Relaxed point defects in BeS (F-43m)

Each is one defect in a periodic cell, named by the atoms that it adds and removes. Nearby atoms may have rearranged, and its site needn't be the most stable one. Unless it was free, the lattice is the bulk crystal's, which may come from another functional.

P in place of one S atom (Be27PS26, charge +1, atomic moments summing to 1.2 μB), relaxed in r2SCAN:
54
Lattice="-7.303 0 7.303 0 7.303 7.303 -7.303 7.303 0" pbc="T T T"
Be -2.454 2.444 0.01
Be -2.454 0.019 2.445
Be -4.867 2.433 2.44
Be -7.284 4.843 2.446
Be -4.779 7.199 2.438
Be -2.432 4.87 2.45
S -6.08 6.078 3.646
S -8.519 8.526 3.641
S -3.651 3.649 3.653
Be -2.429 2.454 4.87
Be -9.735 4.87 4.872
Be -4.851 4.871 4.871
Be -0.012 4.869 4.871
Be -7.292 7.311 4.868
Be -2.434 7.286 4.87
Be -4.874 9.733 4.868
S -6.098 3.658 6.089
S -8.514 6.094 6.067
S -3.649 6.088 6.088
S -10.953 8.508 6.093
S -6.083 8.522 6.074
S -8.517 10.955 6.088
Be -4.766 2.548 7.209
Be -0.097 7.192 7.209
Be -7.309 4.896 7.312
Be -2.431 4.87 7.281
Be -9.713 7.296 7.313
Be -4.873 7.313 7.309
Be -7.293 9.73 7.309
Be -4.857 12.147 7.311
S -8.552 3.69 8.499
S -10.918 6.05 8.499
S -6.085 6.096 8.515
S -8.512 8.519 8.515
S -3.654 8.524 8.515
S -6.08 10.948 8.515
S -10.949 10.961 8.549
S -8.52 13.386 8.549
P -13.386 8.522 8.627
Be -7.387 2.541 9.741
Be -4.882 4.898 9.749
Be -7.298 7.308 9.743
Be -9.713 9.721 9.748
S -10.95 8.517 10.944
S -13.389 10.966 10.949
S -8.515 6.091 10.956
S -6.083 8.522 10.953
S -8.516 10.951 10.955
S -10.953 13.395 10.955
Be -4.872 7.31 12.164
Be -7.295 9.734 12.164
S -8.516 8.535 13.396
S -10.956 10.95 13.369
S -13.371 13.385 13.391

P in place of one S atom (Be64PS63, charge -1), relaxed in r2SCAN:
128
Lattice="-9.7373 0 9.7373 0 9.7373 9.7373 -9.7373 9.7373 0" pbc="T T T"
Be -4.863 2.43 2.432
Be -7.306 4.873 2.432
Be -9.739 7.317 2.437
Be -12.156 9.734 2.437
S -3.654 3.653 3.651
S -6.087 6.086 3.651
S -8.517 8.508 3.666
S -10.97 10.96 3.667
Be -7.306 2.43 4.874
Be -9.741 4.869 4.872
Be -4.871 4.866 4.866
Be -12.172 7.301 4.87
Be -7.314 7.304 4.867
Be -14.604 9.731 4.871
Be -9.74 9.734 4.853
Be -12.171 12.16 4.868
S -6.087 3.652 6.084
S -8.522 6.087 6.087
S -3.652 6.088 6.085
S -10.957 8.519 6.088
S -6.087 8.522 6.088
S -13.389 10.954 6.087
S -8.521 10.956 6.081
S -10.955 13.39 6.088
Be -9.738 2.434 7.32
Be -12.171 4.867 7.304
Be -7.313 4.866 7.305
Be -14.605 7.301 7.303
Be -9.741 7.299 7.301
Be -4.87 7.304 7.305
Be -17.038 9.734 7.319
Be -12.174 9.731 7.301
Be -7.306 9.739 7.298
Be -14.607 12.161 7.305
Be -9.734 12.168 7.298
Be -12.17 14.604 7.305
S -8.516 3.667 8.507
S -10.956 6.087 8.519
S -6.087 6.09 8.521
S -13.388 8.519 8.519
S -8.521 8.521 8.52
S -3.654 8.523 8.521
S -15.809 10.959 8.506
S -10.955 10.955 8.519
S -6.086 10.956 8.52
S -13.386 13.39 8.521
S -8.52 13.391 8.52
S -10.954 15.823 8.521
Be -12.155 2.434 9.737
Be -14.603 4.869 9.734
Be -9.738 4.851 9.737
Be -17.038 7.317 9.736
Be -12.173 7.299 9.733
Be -7.306 7.297 9.741
Be -14.621 9.734 9.736
Be -9.739 9.734 9.736
Be -4.864 9.739 9.741
Be -12.176 12.167 9.74
Be -7.301 12.172 9.736
Be -14.606 14.605 9.747
Be -9.734 14.61 9.741
Be -12.171 17.04 9.748
Be -19.454 9.756 9.761
Be -17.059 12.15 9.759
S -10.968 3.666 10.959
S -13.389 6.087 10.953
S -8.52 6.082 10.955
S -15.81 8.509 10.958
S -10.955 8.521 10.954
S -6.085 8.521 10.956
P -18.258 10.958 10.954
S -13.394 10.956 10.955
S -8.52 10.956 10.955
S -3.647 10.956 10.956
S -15.808 13.406 10.951
S -10.955 13.391 10.955
S -6.085 13.391 10.954
S -13.389 15.825 10.958
S -8.52 15.83 10.955
S -10.97 18.243 10.952
Be -12.17 4.866 12.161
Be -14.608 7.304 12.161
Be -9.734 7.297 12.169
Be -12.176 9.739 12.169
Be -7.301 9.735 12.174
Be -17.063 9.759 12.15
Be -19.454 12.148 12.153
Be -14.622 12.172 12.174
Be -9.738 12.172 12.174
Be -17.039 14.588 12.174
Be -12.174 14.606 12.177
Be -14.604 17.037 12.176
S -10.954 6.089 13.389
S -13.387 8.522 13.388
S -8.519 8.521 13.39
S -15.809 10.952 13.404
S -10.955 10.956 13.39
S -6.085 10.955 13.39
S -18.262 13.405 13.404
S -13.388 13.392 13.391
S -8.521 13.391 13.39
S -15.822 15.825 13.391
S -10.957 15.823 13.392
S -13.39 18.256 13.392
Be -12.169 7.305 14.604
Be -14.607 9.747 14.605
Be -9.734 9.739 14.611
Be -17.039 12.172 14.59
Be -12.173 12.174 14.609
Be -19.464 14.604 14.605
Be -14.606 14.604 14.607
Be -17.036 17.037 14.608
S -10.953 8.523 15.821
S -13.389 10.958 15.824
S -8.52 10.956 15.829
S -15.822 13.391 15.824
S -10.956 13.391 15.823
S -18.255 15.825 15.824
S -13.389 15.823 15.824
S -15.821 18.257 15.823
Be -12.17 9.747 17.043
Be -14.603 12.174 17.039
Be -17.036 14.606 17.038
Be -19.464 17.041 17.043
S -10.968 10.953 18.245
S -18.26 18.245 18.244
S -13.39 13.391 18.257
S -15.821 15.823 18.256

P in place of one S atom (Be64PS63, atomic moments summing to 0.6 μB), relaxed in r2SCAN:
128
Lattice="-9.7373 0 9.7373 0 9.7373 9.7373 -9.7373 9.7373 0" pbc="T T T"
Be -2.42 0.008 2.427
Be -4.864 2.435 2.432
Be -7.3 4.87 2.433
Be -2.441 4.875 2.435
Be -9.728 7.311 2.43
Be -4.863 7.293 2.436
S -3.654 3.653 3.658
S -6.085 6.082 3.659
S -8.514 8.512 3.668
S -10.952 10.963 3.658
Be -2.433 2.438 4.873
Be -4.871 4.864 4.872
Be -12.167 7.306 4.863
Be -7.3 7.297 4.877
Be -2.437 7.3 4.871
Be -9.73 9.74 4.87
Be -4.864 9.736 4.88
Be -7.3 12.171 4.874
Be -9.736 14.612 4.88
S -6.094 3.646 6.091
S -8.525 6.084 6.09
S -3.656 6.083 6.094
S -10.953 8.525 6.086
S -6.085 8.518 6.097
S -13.392 10.952 6.089
S -8.518 10.958 6.094
S -10.957 13.391 6.097
Be -4.87 2.432 7.299
Be -7.307 4.87 7.297
Be -9.739 7.305 7.304
Be -4.87 7.299 7.308
Be -12.17 9.734 7.305
Be -7.301 9.737 7.309
Be -9.736 12.172 7.309
Be -12.176 14.603 7.308
S -8.542 3.649 8.519
S -10.957 6.091 8.518
S -6.093 6.08 8.527
S -13.389 8.521 8.519
S -8.521 8.522 8.525
S -3.652 8.52 8.522
S -15.837 10.936 8.526
S -10.956 10.955 8.525
S -6.082 10.959 8.524
S -13.399 13.383 8.528
S -8.518 13.393 8.524
S -10.957 15.823 8.521
Be -12.165 2.437 9.735
Be -7.246 2.507 9.652
Be -14.602 4.869 9.735
Be -9.754 4.876 9.748
Be -4.869 4.869 9.733
Be -17.035 7.304 9.736
Be -12.174 7.301 9.738
Be -7.307 7.303 9.742
Be -2.432 7.303 9.729
Be -9.739 9.735 9.741
Be -4.863 9.739 9.738
Be -12.174 12.165 9.743
Be -7.3 12.173 9.739
Be -9.735 14.608 9.739
Be -14.604 9.719 9.752
S -10.972 3.676 10.958
S -13.388 6.087 10.956
S -8.526 6.089 10.957
S -15.803 8.499 10.961
S -10.958 8.52 10.957
S -6.084 8.523 10.953
P -18.319 10.884 11.036
S -13.392 10.95 10.958
S -8.52 10.957 10.954
S -3.645 10.961 10.953
S -15.84 13.376 10.97
S -10.956 13.39 10.953
S -6.082 13.393 10.955
S -13.391 15.823 10.954
S -8.516 15.828 10.953
S -10.946 18.265 10.95
Be -9.732 2.491 12.18
Be -7.317 4.873 12.183
Be -9.744 7.301 12.176
Be -4.865 7.305 12.168
Be -17.001 9.723 12.19
Be -12.175 9.729 12.176
Be -7.303 9.736 12.168
Be -14.607 12.153 12.184
Be -9.739 12.169 12.169
Be -12.171 14.606 12.169
S -10.958 6.089 13.396
S -13.389 8.517 13.396
S -8.521 8.521 13.386
S -15.807 10.951 13.414
S -10.958 10.955 13.386
S -6.085 10.956 13.384
S -18.257 13.412 13.415
S -13.391 13.391 13.384
S -8.521 13.39 13.384
S -15.82 15.827 13.385
S -10.953 15.829 13.382
S -13.381 18.264 13.381
Be -7.303 7.301 14.601
Be -9.743 9.731 14.6
Be -4.866 9.735 14.597
Be -12.175 12.169 14.601
Be -7.307 12.166 14.598
Be -14.605 14.605 14.604
Be -9.738 14.606 14.598
S -10.958 8.518 15.821
S -13.389 10.957 15.824
S -8.524 10.952 15.813
S -15.819 13.394 15.827
S -10.957 13.393 15.814
S -18.255 15.825 15.824
S -13.386 15.828 15.817
S -15.819 18.258 15.814
Be -9.736 7.294 17.03
Be -12.177 9.738 17.031
Be -7.313 9.721 17.024
Be -14.602 12.173 17.042
Be -9.752 12.16 17.024
Be -17.036 14.606 17.042
Be -12.172 14.607 17.035
Be -14.604 17.038 17.036
S -10.97 10.956 18.233
S -18.255 18.239 18.23
S -13.386 13.394 18.256
S -15.818 15.825 18.256
Be -9.724 9.741 19.407
